Relaxed structures from a DFT study of B on S's site in Ge4Se3S (P-1)

They can include metastable forms and reference structures, such as a clean host or a free molecule. Learned potentials proposed many of the starting structures, and made any amorphous part.

A periodic cell (BGe72S17Se54, charge -3), relaxed in r2SCAN+rVV10:
144
Lattice="7.2487 8.5952 -10.8559 7.1351 8.7137 10.8612 10.3895 -8.62 10.8881" pbc="T T T"
Ge 10.309 9.775 -6.702
Ge 7.408 7.212 -5.461
Ge 13.415 4.636 -4.091
Ge 7.524 4.679 -4.074
Ge 9.96 7.616 -4.075
Ge 12.331 10.42 -4.092
Se 10.041 5.072 -3.834
S 12.415 8 -3.816
Ge 6.82 7.737 -1.893
Se 4.703 2.153 -1.617
Se 10.543 2.19 -1.613
Se 7.103 5.137 -1.635
Se 12.962 5.1 -1.606
Se 9.428 7.945 -1.637
Se 11.931 10.848 -1.59
Ge 8.004 1.874 -1.461
Ge 12.794 7.655 -1.451
Ge 2.181 1.839 -1.413
Ge 13.92 1.842 -1.4
Ge 4.618 4.716 -1.372
Ge 9.391 10.463 -1.375
Ge 11.777 13.388 -1.407
Ge 10.451 4.727 -1.341
Ge 15.614 12.721 1.331
Ge 11.952 1.033 1.411
Ge 6.026 1.054 1.363
Ge 8.498 3.925 1.442
Ge 10.853 6.827 1.359
Ge 16.756 6.81 1.424
Ge 17.835 1.002 1.456
Ge 14.409 3.891 1.513
Ge 13.281 9.739 1.46
Se 5.974 3.597 1.641
Se 8.342 6.468 1.623
Se 10.753 9.357 1.647
Se 15.329 0.644 1.722
Se 3.518 0.722 1.652
Se 9.442 0.675 1.66
Se 11.869 3.574 1.675
Se 17.712 3.583 1.662
Se 14.233 6.436 1.666
Se 16.636 9.357 1.669
Se 13.104 12.274 1.664
Se 15.512 15.168 1.695
S 4.109 -2.191 3.798
S 3.054 3.619 3.796
S 8.932 3.553 3.816
Se 5.376 6.516 3.811
S 7.825 9.332 3.768
S 13.725 9.341 3.818
S 10.017 -2.227 3.852
Se 6.447 0.719 3.861
Se 12.347 0.697 3.905
S 14.838 3.517 3.873
Se 11.266 6.488 3.865
Se 17.151 6.464 3.905
Se 16.022 12.304 3.85
S 15.711 -2.238 3.971
Se 18.211 0.866 3.952
Ge 6.476 -1.847 4.145
Ge 8.974 1.118 4.143
Ge 5.427 3.977 4.12
Ge 7.888 6.917 4.108
Ge 13.797 6.917 4.149
Ge 10.197 9.714 4.131
Ge 18.531 12.71 4.139
Ge 12.456 -1.863 4.197
Ge 14.874 1.098 4.224
Ge 17.242 3.821 4.225
Ge 11.318 3.934 4.154
Ge 19.65 6.897 4.15
Ge 16.114 9.766 4.155
Ge 12.664 12.738 4.177
Ge 14.703 -0.934 6.713
Ge 16.8 1.585 6.72
Ge 7.573 4.774 6.733
Ge 9.886 7.57 6.739
Ge 12.348 10.546 6.742
Ge 12.096 -3.976 6.769
Ge 8.627 -0.978 6.775
Ge 10.992 1.799 6.771
Ge 13.465 4.748 6.761
Ge 19.345 4.714 6.764
Ge 15.753 7.581 6.773
Ge 18.225 10.544 6.766
Se 14.584 -3.602 7.044
Se 8.685 -3.546 7.038
B 16.755 -0.513 6.987
Se 7.634 2.228 7.017
Se 19.417 2.201 7.038
Se 12.405 7.979 7.027
Se 18.288 7.997 7.047
S 14.73 10.891 7.039
S 11.007 -0.617 7.094
Se 13.521 2.197 7.051
S 9.954 5.148 7.078
S 21.737 5.134 7.109
S 15.83 5.161 7.097
S 20.616 10.917 7.095
Se 16.422 2.249 9.24
Se 7.061 5.094 9.233
Se 18.795 5.103 9.247
Se 9.485 8.011 9.241
Se 9.194 -6.434 9.255
Se 11.616 -3.521 9.257
Se 13.984 -0.665 9.252
Se 8.086 -0.647 9.259
Se 10.543 2.252 9.263
Se 12.921 5.113 9.253
Se 15.319 8.039 9.264
Se 21.215 8.016 9.273
Ge 9.116 -3.895 9.542
Ge 11.48 -0.967 9.458
Ge 8.023 1.893 9.531
Ge 10.397 4.794 9.46
Ge 16.261 4.766 9.458
Ge 12.814 7.65 9.535
Ge 18.706 7.629 9.548
Ge 13.938 1.847 9.57
Ge 7.004 7.608 9.627
Ge 15.343 -1.75 12.156
Ge 14.258 4.001 12.235
Ge 20.13 4.003 12.247
Ge 12.974 -4.668 12.306
Ge 11.903 1.103 12.312
Ge 17.766 1.086 12.256
Ge 10.707 6.875 12.266
Ge 16.719 6.832 12.358
Se 12.833 -2.121 12.505
Se 15.248 0.772 12.507
Se 11.746 3.646 12.505
Se 17.613 3.629 12.512
Se 14.18 6.526 12.522
Se 20.057 6.522 12.53
Ge 22.651 6.81 12.485
S 12.345 0.739 14.687
Se 14.664 3.655 14.74
Se 20.518 3.629 14.754
Ge 14.726 1.105 15.002
Ge 17.197 4.071 15.014
Ge 14.427 -1.04 17.643
Ge 16.877 1.909 17.634
Se 16.936 -0.629 17.956
S 19.254 2.296 17.968

A periodic cell (BGe72S17Se54, charge -1), relaxed in r2SCAN+rVV10:
144
Lattice="7.2487 8.5952 -10.8559 7.1351 8.7137 10.8612 10.3895 -8.62 10.8881" pbc="T T T"
S 5.432 6.427 -6.886
Ge 10.357 9.697 -6.73
Ge 7.343 7.242 -5.57
Ge 7.606 4.63 -4.21
Ge 10.036 7.564 -4.19
Se 10.096 5.039 -3.859
S 12.455 7.968 -3.833
Se 7.107 5.19 -1.761
Ge 6.811 7.763 -1.798
Se 4.721 2.189 -1.667
Se 9.397 7.951 -1.744
Se 11.919 10.838 -1.654
Se 10.579 2.187 -1.636
Se 12.991 5.081 -1.626
Ge 8.049 1.864 -1.467
Ge 12.83 7.63 -1.46
Ge 13.942 1.838 -1.409
Ge 2.198 1.856 -1.443
Ge 9.406 10.45 -1.359
Ge 11.769 13.381 -1.441
Ge 4.654 4.728 -1.35
Ge 10.482 4.719 -1.343
Ge 6.031 1.052 1.339
Ge 10.859 6.834 1.349
Ge 15.638 12.714 1.291
Ge 11.942 1.049 1.377
Ge 17.824 0.979 1.43
Ge 8.507 3.927 1.431
Ge 16.748 6.831 1.374
Ge 13.3 9.748 1.439
Ge 14.387 3.927 1.465
Se 3.519 0.7 1.627
Se 9.429 0.688 1.639
Se 5.979 3.593 1.621
Se 11.857 3.59 1.642
Se 8.344 6.472 1.606
Se 14.225 6.474 1.633
Se 10.774 9.372 1.622
Se 16.66 9.365 1.643
Se 15.32 0.675 1.704
Se 17.75 3.533 1.734
Se 13.124 12.292 1.654
Se 15.55 15.152 1.681
S 4.141 -2.211 3.771
S 10.021 -2.213 3.824
Se 6.456 0.714 3.838
S 3.074 3.544 3.815
S 8.938 3.561 3.8
S 14.796 3.577 3.839
Se 5.394 6.49 3.844
Se 11.273 6.497 3.849
S 7.861 9.335 3.788
S 13.737 9.364 3.803
Se 16.059 12.294 3.814
Se 12.343 0.727 3.879
Se 17.142 6.5 3.87
Se 10.201 12.269 3.873
Se 18.21 0.745 3.965
Ge 6.504 -1.851 4.123
Ge 8.985 1.129 4.128
Ge 5.455 3.936 4.117
Ge 11.326 3.94 4.134
Ge 7.92 6.909 4.103
Ge 13.802 6.936 4.123
Ge 10.246 9.713 4.116
Ge 16.135 9.762 4.132
Ge 12.417 -1.828 4.198
Ge 14.867 1.154 4.205
Ge 17.181 3.939 4.233
Ge 12.733 12.722 4.16
Ge 6.199 -3.975 6.734
Ge 8.655 -0.995 6.749
Ge 5.138 1.791 6.703
Ge 11.008 1.799 6.745
Ge 7.59 4.772 6.712
Ge 13.464 4.755 6.749
Ge 9.908 7.575 6.718
Ge 12.399 10.52 6.702
Ge 18.263 10.536 6.737
Ge 12.042 -3.953 6.77
Ge 14.716 -1.049 6.804
Ge 16.947 1.595 6.793
Ge 19.313 4.78 6.762
Ge 15.775 7.582 6.752
B 16.761 -0.516 6.948
Se 8.715 -3.559 7.03
Se 14.567 -3.549 7.047
Se 7.654 2.217 7.001
Se 13.535 2.199 7.041
Se 19.377 2.22 7.031
Se 12.439 7.975 7.012
Se 18.309 7.99 7.035
S 14.779 10.882 7.022
S 11.04 -0.623 7.078
S 21.709 5.134 7.083
S 9.969 5.155 7.058
S 15.844 5.157 7.074
S 20.649 10.908 7.079
Se 8.12 -0.653 9.236
Se 14.008 -0.674 9.246
Se 16.456 2.246 9.232
Se 10.559 2.253 9.236
Se 7.054 5.091 9.205
Se 12.925 5.121 9.234
Se 9.503 8.023 9.214
Se 9.219 -6.432 9.258
Se 11.626 -3.522 9.268
Se 18.801 5.12 9.251
Se 15.354 8.025 9.251
Se 21.236 8.009 9.272
Ge 11.477 -0.975 9.445
Ge 10.399 4.794 9.44
Ge 16.276 4.789 9.441
Ge 9.118 -3.898 9.538
Ge 8.047 1.886 9.521
Ge 13.956 1.855 9.543
Ge 12.839 7.653 9.53
Ge 18.723 7.654 9.542
Ge 7.017 7.61 9.592
Ge 15.382 -1.79 12.218
Ge 14.293 3.993 12.219
Ge 10.739 6.852 12.233
Ge 13.008 -4.711 12.338
Ge 11.933 1.092 12.295
Ge 17.816 1.078 12.296
Ge 20.19 4.007 12.26
Ge 16.735 6.848 12.321
Se 12.866 -2.156 12.516
Se 15.289 0.745 12.506
Se 11.781 3.632 12.485
Se 17.666 3.631 12.512
Se 14.214 6.521 12.499
Ge 22.692 6.855 12.456
Se 20.128 6.528 12.565
S 12.371 0.732 14.671
Se 14.691 3.649 14.727
Ge 12.418 -1.692 14.999
Ge 14.755 1.097 14.995
Ge 11.321 4.097 14.969
Ge 17.217 4.075 15.001
Ge 14.432 -1.028 17.635
Ge 16.885 1.911 17.631
Se 16.951 -0.631 17.941
S 19.27 2.33 17.946

A periodic cell (BGe72S17Se54, charge +1), relaxed in r2SCAN+rVV10:
144
Lattice="7.2487 8.5952 -10.8559 7.1351 8.7137 10.8612 10.3895 -8.62 10.8881" pbc="T T T"
S 5.518 6.375 -7.09
Se 7.917 9.197 -6.993
Ge 7.892 6.633 -6.769
Ge 7.678 4.513 -4.353
Ge 10.105 7.547 -4.219
Se 9.136 10.838 -3.964
Se 10.157 5.005 -3.883
S 12.438 7.964 -3.829
Ge 7.172 7.567 -2.21
Se 7.11 5.201 -1.822
Se 10.619 2.121 -1.653
Se 4.717 2.263 -1.674
Se 9.478 7.971 -1.67
Se 11.901 10.849 -1.652
Se 13.015 5.046 -1.633
Ge 8.099 1.788 -1.451
Ge 2.194 1.892 -1.487
Ge 4.562 4.823 -1.494
Ge 11.776 13.401 -1.46
Ge 13.94 1.826 -1.435
Ge 12.829 7.59 -1.442
Ge 9.363 10.536 -1.429
Ge 10.516 4.654 -1.349
Ge 11.936 1.046 1.34
Ge 6.057 1.068 1.305
Ge 17.755 1.077 1.334
Ge 10.846 6.811 1.349
Ge 16.719 6.827 1.338
Ge 15.634 12.576 1.324
Ge 8.501 3.918 1.412
Ge 14.364 3.925 1.41
Ge 13.282 9.677 1.407
Se 3.541 0.686 1.603
Se 9.425 0.675 1.6
Se 5.973 3.605 1.581
Se 11.84 3.58 1.614
Se 8.333 6.456 1.587
Se 14.204 6.463 1.615
Se 10.757 9.35 1.603
Se 16.634 9.36 1.634
Se 13.127 12.222 1.608
Se 15.571 15.109 1.627
Se 15.287 0.682 1.66
Se 17.719 3.565 1.691
S 4.138 -2.216 3.791
S 10.011 -2.227 3.775
Se 6.467 0.727 3.813
S 3.085 3.541 3.762
S 8.929 3.547 3.779
S 14.759 3.568 3.799
Se 5.38 6.504 3.809
Se 11.248 6.481 3.846
S 7.841 9.33 3.766
S 13.713 9.321 3.78
Se 16.065 12.238 3.84
Se 10.163 12.262 3.824
Se 12.319 0.715 3.856
Se 17.125 6.508 3.853
Ge 6.536 -1.826 4.106
Ge 12.399 -1.848 4.147
Ge 3.247 1.138 4.098
Ge 8.995 1.125 4.096
Ge 14.816 1.145 4.146
Ge 11.313 3.926 4.112
Ge 5.474 3.961 4.076
Ge 7.907 6.904 4.082
Ge 13.772 6.896 4.107
Ge 10.223 9.702 4.095
Ge 16.096 9.672 4.119
Ge 12.678 12.662 4.101
Ge 17.12 3.951 4.181
Ge 17.247 1.551 6.081
Ge 6.208 -3.989 6.72
Ge 12.129 -3.889 6.717
Ge 8.613 -1.006 6.73
Ge 5.122 1.812 6.709
Ge 10.959 1.789 6.729
Ge 13.43 4.74 6.702
Ge 7.584 4.78 6.708
Ge 19.395 4.768 6.656
Ge 9.896 7.589 6.718
Ge 15.795 7.552 6.701
Ge 18.276 10.511 6.712
Ge 12.37 10.569 6.713
Ge 14.548 -0.594 6.859
S 15.84 5.093 6.941
Se 8.721 -3.563 7.004
Se 14.629 -3.36 6.956
Se 7.639 2.218 6.993
S 9.966 5.16 7.037
S 21.75 5.155 7.049
Se 12.423 8.016 6.986
Se 18.316 7.95 6.99
S 14.79 10.853 7.031
S 10.981 -0.63 7.061
Se 13.485 2.19 7.056
S 20.656 10.893 7.053
B 16.458 0.224 7.557
Se 16.402 1.768 9.038
Se 18.788 5.028 9.145
Se 9.228 -6.441 9.227
Se 11.634 -3.524 9.225
Se 8.079 -0.647 9.229
Se 10.539 2.246 9.223
Ge 16.313 4.491 9.192
Se 7.052 5.135 9.202
Se 12.927 5.13 9.195
Se 9.477 8.045 9.21
Se 15.357 7.951 9.208
Se 21.213 7.992 9.237
Se 13.822 -0.638 9.295
Ge 11.336 -0.991 9.444
Ge 10.402 4.794 9.403
Ge 9.133 -3.911 9.503
Ge 8.02 1.893 9.501
Ge 18.695 7.593 9.494
Ge 6.966 7.675 9.475
Ge 12.827 7.652 9.481
Ge 13.89 1.841 9.596
Ge 15.361 -1.781 12.192
Ge 14.278 3.99 12.209
Ge 20.155 3.98 12.21
Ge 13.005 -4.702 12.284
Ge 11.911 1.087 12.291
Ge 17.793 1.058 12.284
Ge 10.854 6.849 12.282
Ge 16.712 6.841 12.272
Ge 22.597 6.841 12.283
Se 17.637 3.607 12.443
Se 12.849 -2.157 12.487
Se 15.262 0.752 12.504
Se 11.76 3.63 12.474
Se 14.184 6.53 12.481
Se 20.078 6.511 12.501
S 12.353 0.725 14.658
Se 14.684 3.665 14.714
Ge 12.415 -1.701 14.977
Ge 14.741 1.111 14.991
Ge 11.355 4.065 14.967
Ge 17.215 4.062 14.952
Ge 14.426 -1.01 17.597
Ge 16.922 1.954 17.592
Se 16.951 -0.61 17.867
S 19.304 2.352 17.906

A periodic cell (BGe72S17Se54, charge -2, atomic moments summing to 0.6 μB), relaxed in r2SCAN+rVV10:
144
Lattice="7.2487 8.5952 -10.8559 7.1351 8.7137 10.8612 10.3895 -8.62 10.8881" pbc="T T T"
Ge 10.336 9.74 -6.708
Ge 7.366 7.236 -5.528
Ge 7.565 4.651 -4.153
Ge 9.996 7.598 -4.133
Se 10.07 5.062 -3.851
S 12.434 7.988 -3.824
Ge 6.814 7.753 -1.837
Se 7.111 5.164 -1.709
Se 9.41 7.955 -1.692
Se 4.716 2.179 -1.639
Se 10.56 2.197 -1.624
Se 12.977 5.09 -1.616
Se 11.921 10.84 -1.626
Ge 8.027 1.871 -1.463
Ge 12.813 7.644 -1.456
Ge 13.932 1.841 -1.404
Ge 2.193 1.856 -1.427
Ge 4.642 4.728 -1.362
Ge 9.394 10.462 -1.366
Ge 11.772 13.382 -1.424
Ge 10.465 4.731 -1.342
Ge 15.62 12.721 1.311
Ge 11.95 1.04 1.394
Ge 6.022 1.058 1.35
Ge 8.501 3.93 1.438
Ge 10.852 6.837 1.355
Ge 16.748 6.829 1.395
Ge 13.293 9.753 1.45
Ge 17.825 0.995 1.453
Ge 14.398 3.918 1.492
Se 3.51 0.717 1.644
Se 9.435 0.684 1.648
Se 5.974 3.599 1.626
Se 8.339 6.473 1.619
Se 10.768 9.372 1.631
Se 15.322 0.668 1.725
Se 11.866 3.581 1.658
Se 17.729 3.566 1.699
Se 14.227 6.466 1.657
Se 16.648 9.369 1.655
Se 13.107 12.293 1.662
Se 15.533 15.164 1.691
S 4.125 -2.198 3.785
S 10.014 -2.217 3.836
Se 6.457 0.722 3.847
S 3.066 3.586 3.812
S 8.94 3.56 3.808
Se 5.386 6.509 3.837
S 7.84 9.335 3.782
S 13.725 9.358 3.812
Se 16.037 12.308 3.831
Se 12.346 0.715 3.895
S 14.813 3.559 3.86
Se 11.27 6.499 3.858
Se 17.146 6.496 3.885
Se 10.166 12.263 3.87
S 15.772 -2.209 3.994
Se 18.213 0.806 3.966
Ge 6.492 -1.843 4.132
Ge 8.985 1.127 4.135
Ge 11.326 3.942 4.143
Ge 5.444 3.96 4.118
Ge 7.907 6.917 4.112
Ge 13.799 6.934 4.143
Ge 10.22 9.718 4.119
Ge 16.119 9.775 4.141
Ge 18.548 12.706 4.13
Ge 12.428 -1.843 4.195
Ge 14.871 1.137 4.23
Ge 17.209 3.908 4.222
Ge 19.661 6.909 4.153
Ge 12.701 12.734 4.176
Ge 6.185 -3.961 6.749
Ge 5.111 1.81 6.727
Ge 7.575 4.774 6.726
Ge 9.901 7.578 6.728
Ge 12.372 10.538 6.724
Ge 12.071 -3.96 6.77
Ge 8.638 -0.982 6.761
Ge 14.706 -0.998 6.756
Ge 16.885 1.6 6.75
Ge 11.002 1.803 6.755
Ge 13.461 4.756 6.754
Ge 19.325 4.751 6.765
Ge 15.77 7.584 6.761
Ge 18.243 10.543 6.754
Se 14.579 -3.568 7.045
Se 8.705 -3.547 7.034
B 16.764 -0.515 6.98
Se 7.641 2.221 7.007
Se 13.529 2.203 7.046
Se 19.393 2.214 7.034
Se 12.43 7.983 7.019
Se 18.304 7.996 7.042
S 14.755 10.888 7.031
S 11.022 -0.618 7.085
S 21.719 5.139 7.097
S 9.957 5.157 7.068
S 15.837 5.164 7.08
S 20.631 10.919 7.088
Se 8.101 -0.641 9.247
Se 16.444 2.249 9.237
Se 10.548 2.256 9.247
Se 7.055 5.096 9.225
Se 12.924 5.118 9.244
Se 9.494 8.023 9.227
Se 9.207 -6.427 9.263
Se 11.624 -3.516 9.263
Se 14.001 -0.667 9.251
Se 18.801 5.12 9.254
Se 15.343 8.031 9.255
Se 21.225 8.011 9.278
Ge 16.271 4.779 9.444
Ge 9.118 -3.89 9.542
Ge 11.484 -0.963 9.451
Ge 8.032 1.896 9.527
Ge 10.398 4.798 9.451
Ge 18.713 7.648 9.548
Ge 12.831 7.652 9.535
Ge 13.95 1.854 9.554
Ge 7.011 7.612 9.616
Ge 15.366 -1.769 12.196
Ge 14.277 4 12.226
Ge 12.992 -4.683 12.329
Ge 11.92 1.104 12.303
Ge 17.795 1.087 12.278
Ge 20.16 4.007 12.255
Ge 16.732 6.844 12.335
Ge 10.724 6.87 12.25
Se 12.851 -2.132 12.516
Se 15.273 0.76 12.507
Se 11.763 3.644 12.497
Se 17.637 3.636 12.514
Se 14.205 6.526 12.509
Se 20.098 6.527 12.545
Ge 22.673 6.841 12.476
S 12.357 0.74 14.68
Se 14.679 3.655 14.733
Ge 14.741 1.105 14.999
Ge 17.209 4.076 15.01
Ge 14.43 -1.029 17.641
Ge 16.877 1.916 17.637
Se 16.945 -0.624 17.951
S 19.259 2.318 17.957

A periodic cell (BGe72S17Se54, atomic moments summing to 0.6 μB), relaxed in r2SCAN+rVV10:
144
Lattice="7.2487 8.5952 -10.8559 7.1351 8.7137 10.8612 10.3895 -8.62 10.8881" pbc="T T T"
S 5.552 6.359 -7.058
Se 7.938 9.183 -6.963
Ge 7.945 6.602 -6.765
Ge 7.586 4.601 -4.174
Ge 10.022 7.584 -4.113
Se 10.106 5.024 -3.852
Se 9.133 10.848 -3.92
S 12.403 7.966 -3.816
Se 4.715 2.22 -1.654
Se 7.128 5.134 -1.723
Se 10.598 2.142 -1.639
Se 13.002 5.067 -1.616
Ge 7.002 7.668 -1.634
Se 9.503 7.954 -1.639
Se 11.918 10.85 -1.634
Ge 2.193 1.879 -1.464
Ge 8.077 1.803 -1.438
Ge 13.935 1.826 -1.421
Ge 4.617 4.778 -1.429
Ge 12.813 7.611 -1.436
Ge 9.393 10.486 -1.387
Ge 11.78 13.393 -1.448
Ge 10.497 4.681 -1.346
Ge 6.07 1.056 1.336
Ge 15.651 12.562 1.325
Ge 11.955 1.042 1.37
Ge 17.78 1.053 1.386
Ge 8.503 3.912 1.427
Ge 10.854 6.818 1.354
Ge 16.737 6.81 1.371
Ge 13.284 9.677 1.427
Ge 14.385 3.901 1.454
Se 3.557 0.681 1.629
Se 9.444 0.667 1.624
Se 5.976 3.591 1.618
Se 11.856 3.576 1.64
Se 14.224 6.441 1.637
Se 8.347 6.451 1.625
Se 10.757 9.356 1.63
Se 16.636 9.35 1.636
Se 13.141 12.219 1.624
Se 15.578 15.1 1.61
Se 15.313 0.665 1.723
Se 17.724 3.55 1.704
S 4.14 -2.219 3.795
S 10.031 -2.239 3.799
Se 6.477 0.71 3.841
S 3.088 3.542 3.783
S 8.941 3.538 3.796
S 14.789 3.555 3.841
Se 5.392 6.497 3.825
S 7.848 9.322 3.775
S 13.724 9.315 3.796
Se 16.058 12.239 3.837
Se 10.165 12.258 3.845
Se 12.33 0.706 3.884
Se 11.267 6.479 3.855
Se 17.137 6.496 3.877
Ge 6.534 -1.843 4.133
Ge 3.241 1.129 4.129
Ge 9.006 1.113 4.116
Ge 11.322 3.924 4.131
Ge 5.472 3.952 4.109
Ge 7.914 6.901 4.114
Ge 13.787 6.89 4.124
Ge 10.224 9.701 4.12
Ge 16.106 9.676 4.127
Ge 12.691 12.649 4.126
Ge 12.419 -1.854 4.178
Ge 14.838 1.134 4.226
Ge 17.163 3.922 4.219
Ge 17.231 1.497 6.177
Ge 6.198 -3.981 6.748
Ge 8.621 -1.012 6.738
Ge 5.113 1.803 6.723
Ge 10.957 1.784 6.731
Ge 13.434 4.745 6.709
Ge 7.588 4.77 6.715
Ge 19.395 4.761 6.685
Ge 9.903 7.581 6.728
Ge 15.786 7.559 6.722
Ge 18.267 10.525 6.732
Ge 12.375 10.568 6.731
Ge 12.141 -3.896 6.751
Ge 14.649 -0.637 6.93
Se 8.716 -3.568 7.014
Se 14.638 -3.377 7.014
Se 7.64 2.214 6.997
S 15.841 5.101 6.969
Se 12.426 8.01 6.997
Se 18.308 7.965 7.003
S 10.99 -0.64 7.068
Se 13.473 2.195 7.055
S 9.972 5.151 7.051
S 21.757 5.15 7.063
S 14.775 10.894 7.051
S 20.65 10.9 7.07
B 16.555 0.15 7.633
Se 16.361 1.851 9.021
Se 9.221 -6.449 9.238
Se 11.627 -3.523 9.244
Se 8.075 -0.655 9.23
Se 10.538 2.241 9.224
Ge 16.302 4.528 9.237
Se 7.057 5.129 9.205
Se 12.933 5.125 9.203
Se 18.788 5.05 9.168
Se 9.481 8.037 9.22
Se 15.354 7.963 9.224
Se 13.814 -0.62 9.317
Se 21.213 7.996 9.254
Ge 11.33 -0.988 9.449
Ge 10.41 4.787 9.417
Ge 9.129 -3.917 9.514
Ge 8.018 1.882 9.501
Ge 18.69 7.606 9.503
Ge 6.972 7.664 9.493
Ge 12.831 7.65 9.489
Ge 13.864 1.87 9.587
Ge 15.38 -1.788 12.19
Ge 14.291 3.982 12.222
Ge 20.171 3.983 12.228
Ge 13.006 -4.711 12.301
Ge 17.797 1.047 12.274
Ge 11.915 1.076 12.299
Ge 10.861 6.846 12.287
Ge 16.73 6.835 12.299
Ge 22.612 6.834 12.329
Se 12.857 -2.168 12.499
Se 15.271 0.745 12.504
Se 11.77 3.622 12.484
Se 17.654 3.603 12.453
Se 14.2 6.522 12.505
Se 20.09 6.515 12.532
S 12.374 0.718 14.663
Se 14.694 3.645 14.725
Ge 12.422 -1.709 14.984
Ge 14.762 1.092 14.995
Ge 17.226 4.045 14.959
Ge 11.339 4.065 14.976
Ge 14.43 -1.018 17.614
Ge 16.926 1.951 17.609
Se 16.953 -0.614 17.886
S 19.308 2.347 17.927

A periodic cell (BGe32S7Se24, charge -3), relaxed in r2SCAN+rVV10:
64
Lattice="-11.7588 0.0165 -0.0215 3.5389 -2.9523 -10.8487 -3.7098 -11.5476 0.0072" pbc="T T T"
Ge -6.975 -7.524 -9.728
Ge -11.704 -13.468 -9.513
Ge -5.842 -13.454 -9.509
Ge -9.3 -10.511 -9.465
Ge -1.027 -7.727 -9.487
Ge -4.588 -4.786 -9.529
Ge -3.389 -10.605 -9.388
Ge 1.431 -4.846 -9.351
Se -0.047 -10.927 -9.255
Se -9.472 -7.983 -9.265
Se -7.062 -5.076 -9.301
Se -2.43 -13.854 -9.172
Se -8.336 -13.787 -9.205
Se -5.905 -10.93 -9.205
Se -3.542 -8.081 -9.208
Se -1.115 -5.193 -9.239
S -8.818 -10.867 -7.087
Se -6.546 -7.917 -7.13
S -4.084 -5.152 -7.126
S -2.921 -10.987 -7.02
Se -0.646 -8.071 -6.991
S -10.129 -5.157 -6.989
Se -1.679 -2.262 -7.019
Se -7.576 -2.084 -7.014
Ge -8.784 -13.284 -6.677
Ge -12.285 -10.653 -6.704
Ge -6.44 -10.419 -6.725
Ge -9.905 -7.538 -6.73
Ge -4.059 -7.519 -6.732
Ge -1.689 -4.811 -6.715
Ge 0.821 -1.847 -6.632
Ge -8.01 -4.465 -5.772
Ge -8.903 -1.423 -4.276
Ge -4.31 -9.825 -4.165
Ge -2.032 -6.935 -4.161
Ge -10.93 -3.92 -4.222
Ge -10.256 -9.75 -4.127
Ge -7.998 -6.902 -4.089
Ge -3.019 -1.178 -4.147
B -8.799 -3.56 -3.986
Se -11.291 -6.536 -3.867
Ge -6.101 -3.851 -3.947
Se -10.089 -12.263 -3.843
S -1.948 -9.35 -3.796
S -7.874 -9.327 -3.84
Se -5.548 -6.374 -3.822
S -3.057 -3.494 -3.849
Se -4.221 -12.291 -3.742
Ge -8.603 -3.842 -1.884
Se -4.877 -9.294 -1.691
Se -2.523 -6.394 -1.691
Se -11.747 -3.641 -1.702
Se -9.297 -0.709 -1.714
Se -10.749 -9.378 -1.633
Se -8.398 -6.426 -1.628
Ge -2.581 -3.819 -1.586
Se -3.471 -0.624 -1.635
Ge -13.261 -9.76 -1.462
Ge -7.374 -9.664 -1.473
Se -5.978 -3.517 -1.493
Ge -10.874 -6.827 -1.375
Ge -5.003 -6.781 -1.36
Ge -5.986 -0.993 -1.331
Ge -11.69 -1.198 -1.089

A periodic cell (BGe32S7Se24, charge -1), relaxed in r2SCAN+rVV10:
64
Lattice="-11.7588 0.0165 -0.0215 3.5389 -2.9523 -10.8487 -3.7098 -11.5476 0.0072" pbc="T T T"
Ge -6.923 -7.686 -9.561
Ge -11.755 -13.438 -9.546
Ge -5.826 -13.43 -9.513
Ge -1.038 -7.643 -9.468
Ge -9.307 -10.596 -9.443
Ge -3.396 -10.566 -9.357
Ge -4.451 -4.813 -9.419
Ge 1.352 -4.805 -9.447
Se -9.434 -8.056 -9.272
Se -6.994 -5.15 -9.305
Se -8.331 -13.818 -9.226
Se -5.926 -10.904 -9.171
Se -0.064 -10.936 -9.192
Se -2.468 -13.836 -9.142
Se -3.539 -8.033 -9.141
Se -1.139 -5.129 -9.125
S -8.861 -10.946 -7.063
S -9.868 -5.188 -7.083
Se -7.571 -2.262 -7.061
S -2.952 -10.911 -6.987
Se -6.536 -7.975 -7.044
Se -0.596 -8.01 -6.986
S -4.126 -5.097 -7.035
Se -1.722 -2.181 -7.001
Ge -9.83 -7.599 -6.755
Ge -7.489 -4.819 -6.832
Ge -12.319 -10.55 -6.683
Ge -6.488 -10.525 -6.685
Ge -4.039 -7.495 -6.665
Ge -5.042 -1.821 -6.728
Ge -2.911 -13.335 -6.574
Ge -1.727 -4.683 -6.527
Ge -10.883 -4.024 -4.298
Ge -4.346 -9.717 -4.176
Ge -8.889 -1.404 -4.151
Ge -3.126 -1.228 -4.171
Ge -10.288 -9.782 -4.124
Ge -2.015 -6.92 -4.14
Ge -8.092 -6.969 -4.034
Se -4.286 -12.224 -3.858
Ge -6.724 -3.928 -3.942
S -3.054 -3.544 -3.931
Se -10.122 -12.302 -3.787
S -7.907 -9.375 -3.812
S -1.968 -9.337 -3.798
Se -11.256 -6.559 -3.83
Se -5.673 -6.31 -3.845
B -8.88 -3.517 -3.614
Se -11.769 -3.587 -1.878
Se -4.914 -9.275 -1.699
Se -2.547 -6.388 -1.699
Ge -2.563 -3.816 -1.677
Se -9.415 -0.685 -1.728
Se -10.789 -9.381 -1.624
Ge -8.491 -4.019 -1.611
Se -6.026 -3.543 -1.567
Se -3.517 -0.68 -1.625
Ge -13.314 -9.721 -1.456
Se -8.402 -6.522 -1.521
Ge -7.407 -9.699 -1.447
Ge -5.043 -6.745 -1.38
Ge -0.123 -1.13 -1.4
Ge -10.919 -6.853 -1.315
Ge -6.024 -0.997 -1.281
